Relaxed surfaces of MgSnN2 (R-3m)

Miller indices refer to the conventional cell with roughly a = 3.2 Å, c = 15.5 Å. A slab's termination, or an adsorbate's site, needn't be the most stable one. Unless it was free, the lattice is the bulk crystal's, which may come from another functional.

A (10-14) slab (7 Mg, 14 N and 7 Sn atoms), relaxed in r2SCAN:
28
Lattice="3.1669 0 0 0 6.3245 0 0 0 27.8033" pbc="T T F"
Mg 1.583 1.608 7.212
N 0 3.207 7.171
Sn 1.583 4.672 7.229
N 0 6.239 7.203
N 1.583 1.532 9.446
Mg 0 3.159 9.437
N 1.583 4.774 9.421
Sn 0 6.309 9.422
N 0 0.04 11.633
Sn 1.583 1.575 11.665
N 0 3.113 11.695
Mg 1.583 4.739 11.662
Mg 0 0 13.902
N 1.583 1.621 13.875
Sn 0 3.162 13.902
N 1.583 4.703 13.928
Mg 1.583 1.586 16.141
N 0 3.211 16.109
Sn 1.583 4.75 16.138
N 0 6.284 16.17
Sn 0 0.015 18.381
N 1.583 1.551 18.382
Mg 0 3.165 18.366
N 1.583 4.793 18.358
N 0 0.086 20.601
Sn 1.583 1.652 20.575
N 0 3.117 20.632
Mg 1.583 4.717 20.591
